Relaxed point defects in Lu2SiO5 (C2/c)

Each is one defect in a periodic cell, named by the atoms that it adds and removes. Nearby atoms may have rearranged, and its site needn't be the most stable one. Unless it was free, the lattice is the bulk crystal's, which may come from another functional.

Si in place of one Lu atom (Lu23O60Si13, charge +1), loosely relaxed in r2SCAN:
96
Lattice="-5.4506 0 8.651 -7.128 9.9612 -0.0065 -7.128 -9.9612 -0.0065" pbc="T T T"
O -10.607 0.448 0.221
Lu -7.741 -8.378 0.275
Lu -7.74 -1.728 0.317
Lu -7.883 4.912 0.316
O -3.198 -2.864 0.563
O -3.255 3.88 0.553
O -7.891 9.32 0.848
O -7.949 -3.971 0.882
O -7.978 2.612 0.882
O -6.604 -6.702 1.183
O -6.55 -0.02 1.222
O -6.644 6.587 1.19
Lu -10.054 -4.051 1.368
O -9.769 -1.845 1.396
Lu -2.892 -0.784 1.355
O -2.64 1.433 1.374
Lu -10.063 2.412 1.36
O -5.246 -4.283 1.534
Si -10.798 -0.577 1.507
O -5.204 2.338 1.506
O -9.899 4.635 1.454
O -12.332 -1.058 1.577
Si -3.636 2.718 1.633
Si -10.799 5.999 1.663
Si -6.154 -0.599 2.682
Si -13.343 2.724 2.662
Si -6.219 6.017 2.651
O -11.784 -4.34 2.772
O -7.164 -1.894 2.807
O -4.59 -0.989 2.818
O -11.783 2.339 2.783
O -7.218 4.711 2.782
Lu -6.975 -4.123 2.923
Lu -14.103 -0.825 2.929
O -10.241 0.151 2.86
O -14.319 1.41 2.851
Lu -6.968 2.48 2.89
O -10.379 -6.772 3.137
O -10.346 6.545 3.136
O -9.082 -3.895 3.393
O -9.072 2.707 3.424
O -9.084 9.389 3.455
O -13.758 -2.86 3.785
O -6.542 0.479 3.834
O -13.751 3.824 3.777
Lu -9.149 -1.629 3.992
Lu -9.105 -8.298 4.123
Lu -9.146 4.911 4.06
Lu -10.562 -4.934 4.563
Lu -10.599 1.762 4.6
Lu -10.535 8.29 4.596
O -5.942 2.863 4.832
O -5.924 -3.762 4.867
O -13.3 -0.463 4.955
O -10.652 -2.644 5.192
O -10.709 3.957 5.228
O -9.142 -6.466 5.332
O -9.321 0.12 5.422
O -9.322 6.737 5.54
O -10.489 -9.155 5.589
Lu -12.747 -2.501 5.754
O -7.917 -2.272 5.802
Lu -5.547 0.882 5.772
Lu -12.813 4.149 5.778
O -12.521 -4.723 5.854
O -5.328 -1.376 5.894
O -12.705 1.914 5.899
O -7.94 4.315 5.88
Si -13.501 -6.037 5.979
Si -6.358 -2.673 5.993
Si -13.657 0.584 6.155
O -15.273 0.871 6.235
Si -8.947 -6.181 6.906
Si -8.891 0.611 6.923
Si -16.033 -2.6 6.981
O -16.928 -1.189 7.065
O -7.298 0.927 7.098
O -9.862 1.935 7.121
O -9.915 -4.874 7.184
Lu -9.632 -2.602 7.227
O -14.457 -2.352 7.168
Si -16.896 0.71 7.239
O -14.536 4.156 7.229
Lu -9.712 4.198 7.255
O -13.054 -6.677 7.413
O -13.059 -0.002 7.54
O -13.137 6.67 7.452
O -11.715 -2.726 7.761
O -18.57 0.617 7.849
O -16.625 2.477 7.752
O -11.785 3.965 7.789
O -9.327 -0.52 8.014
O -16.626 -3.63 8.103
Lu -11.889 -4.965 8.359
Lu -11.85 1.704 8.356
Lu -11.798 8.27 8.372

Si in place of one Lu atom (Lu23O60Si13, charge -1), loosely relaxed in r2SCAN:
96
Lattice="-5.4506 0 8.651 -7.128 9.9612 -0.0065 -7.128 -9.9612 -0.0065" pbc="T T T"
Lu -7.78 -8.342 0.331
Lu -7.816 -1.695 0.299
Lu -7.846 4.935 0.262
O -3.22 -2.818 0.585
O -10.398 0.489 0.592
O -3.28 3.879 0.672
O -7.978 -3.92 0.849
O -7.965 9.286 0.814
O -7.918 2.672 0.865
O -6.68 -6.487 1.237
O -6.637 -0.039 1.229
O -6.622 6.548 1.171
O -2.687 1.43 1.294
Lu -10.055 -4.054 1.405
Lu -2.898 -0.749 1.41
Lu -10.007 2.529 1.391
O -5.233 -4.275 1.465
O -12.344 -1.12 1.496
O -5.21 2.291 1.529
O -9.792 4.736 1.463
O -9.761 -1.859 1.586
Si -10.834 -0.612 1.704
Si -3.644 2.67 1.706
Si -10.802 6.021 1.664
O -13.937 1.288 2.368
Si -13.277 2.738 2.591
Si -6.213 -0.632 2.684
Si -6.208 6.029 2.657
O -11.774 -4.342 2.791
O -7.175 -1.957 2.824
O -4.649 -0.998 2.807
O -11.677 2.533 2.791
O -7.184 4.717 2.836
Lu -6.975 -4.23 2.866
Lu -14.165 -0.768 2.897
Lu -6.936 2.492 2.905
O -10.502 -0.045 3.189
O -10.505 6.439 3.202
O -10.501 -6.852 3.268
O -9.072 8.93 3.329
O -9.063 -3.996 3.433
O -9.019 2.671 3.432
O -13.701 -2.828 3.773
O -6.644 0.462 3.807
O -13.754 3.726 3.8
Lu -9.144 -1.673 4.025
Lu -9.142 4.902 4.049
Si -9.425 -7.995 4.307
Lu -10.564 8.213 4.548
Lu -10.62 -4.879 4.62
Lu -10.561 1.729 4.612
O -5.98 -3.816 4.834
O -13.225 -0.428 4.871
O -5.963 2.869 4.866
O -10.585 -8.998 5.172
O -10.677 -2.647 5.197
O -10.651 3.96 5.248
O -9.457 -6.61 5.514
O -9.31 0.083 5.478
O -9.296 6.637 5.508
Lu -12.77 -2.422 5.744
Lu -5.599 0.841 5.744
Lu -12.754 4.113 5.719
O -7.947 -2.322 5.84
O -5.399 -1.397 5.793
O -12.565 -4.682 5.861
O -12.467 1.908 5.87
O -7.953 4.295 5.896
Si -13.514 -6.023 6.004
Si -6.381 -2.709 5.955
Si -13.492 0.634 6.066
O -14.995 1.105 6.243
Si -8.963 -6.043 6.98
Si -16.062 -2.693 6.952
O -17.061 -1.391 7.018
Si -8.898 0.625 6.96
O -9.912 -4.708 7.073
O -14.51 -2.295 7.143
O -7.334 0.981 7.09
O -9.867 1.943 7.138
O -14.526 4.277 7.084
Lu -9.672 -2.493 7.25
Lu -16.809 0.81 7.264
Lu -9.68 4.148 7.285
O -12.9 -0.052 7.43
O -13.095 6.664 7.412
O -13.071 -6.607 7.453
O -11.774 -9.362 7.734
O -11.755 -2.679 7.765
O -11.767 3.953 7.771
O -16.525 -3.741 8.105
O -9.383 -0.469 8.06
O -16.565 2.88 8.122
Lu -11.892 -4.905 8.329
Lu -11.818 1.676 8.363
Lu -11.884 8.326 8.352

Si in place of one Lu atom (Lu23O60Si13, atomic moments summing to 0.6 μB), loosely relaxed in r2SCAN:
96
Lattice="-5.4506 0 8.651 -7.128 9.9612 -0.0065 -7.128 -9.9612 -0.0065" pbc="T T T"
Lu -7.769 -8.351 0.332
Lu -7.858 -1.664 0.287
Lu -7.835 4.933 0.277
O -3.199 -2.841 0.562
O -10.37 0.476 0.601
O -3.248 3.848 0.712
O -7.977 -3.907 0.849
O -7.939 9.275 0.829
O -7.92 2.686 0.887
O -6.63 -6.531 1.203
O -6.611 -0.042 1.187
O -6.563 6.531 1.156
O -2.67 1.379 1.273
Lu -10.049 -4.072 1.409
Lu -2.883 -0.783 1.411
Lu -10.01 2.517 1.417
O -9.812 4.708 1.434
O -5.236 -4.263 1.457
O -12.353 -1.07 1.502
O -9.784 -1.877 1.588
O -5.185 2.291 1.573
Si -10.796 6.005 1.641
Si -10.829 -0.614 1.719
Si -3.605 2.616 1.719
O -14.092 1.338 2.497
Si -13.302 2.743 2.608
Si -6.202 -0.622 2.654
Si -6.19 6.01 2.65
O -11.766 -4.406 2.814
O -7.193 -1.927 2.797
O -4.646 -1.017 2.795
O -11.712 2.47 2.799
O -7.199 4.724 2.826
Lu -6.969 -4.181 2.869
Lu -14.157 -0.77 2.904
Lu -6.933 2.501 2.91
O -10.488 -0.051 3.2
O -10.464 6.438 3.17
O -10.343 -6.978 3.293
O -9.06 -3.992 3.439
O -9.029 2.654 3.445
O -9.08 9.02 3.381
O -13.68 -2.828 3.749
O -6.623 0.468 3.788
O -13.769 3.766 3.792
Lu -9.132 -1.666 4.032
Lu -9.135 4.88 4.054
Si -9.454 -7.95 4.482
Lu -10.581 8.169 4.53
Lu -10.613 -4.833 4.645
Lu -10.581 1.717 4.63
O -5.935 -3.771 4.816
O -13.225 -0.426 4.902
O -5.923 2.882 4.856
O -10.57 -8.959 5.199
O -10.676 -2.66 5.195
O -10.646 3.946 5.259
O -9.383 -6.559 5.487
O -9.317 0.07 5.492
O -9.297 6.615 5.496
Lu -12.786 -2.437 5.729
Lu -5.613 0.847 5.748
Lu -12.737 4.159 5.718
O -7.934 -2.325 5.843
O -5.383 -1.376 5.807
O -12.566 -4.678 5.882
O -15.159 1.184 5.859
O -12.537 1.94 5.851
O -7.945 4.271 5.894
Si -13.503 -6.03 6.004
Si -6.364 -2.692 5.958
Si -13.609 0.704 5.998
Si -16.057 -2.726 6.942
Si -8.934 -6.03 7
O -17.051 -1.418 7.018
Si -8.898 0.613 6.972
O -9.921 -4.726 7.082
O -14.509 -2.316 7.123
O -7.332 0.982 7.088
O -14.505 4.297 7.085
Lu -9.672 -2.487 7.249
O -9.888 1.916 7.152
Lu -16.777 0.751 7.301
Lu -9.663 4.11 7.304
O -13.06 -6.622 7.45
O -13.07 6.657 7.403
O -13.244 0.132 7.485
O -11.733 -9.355 7.731
O -11.773 -2.611 7.747
O -11.762 3.95 7.773
O -16.508 -3.773 8.099
O -9.36 -0.488 8.071
O -16.506 2.83 8.083
Lu -11.916 -4.895 8.333
Lu -11.861 1.693 8.363
Lu -11.868 8.307 8.357
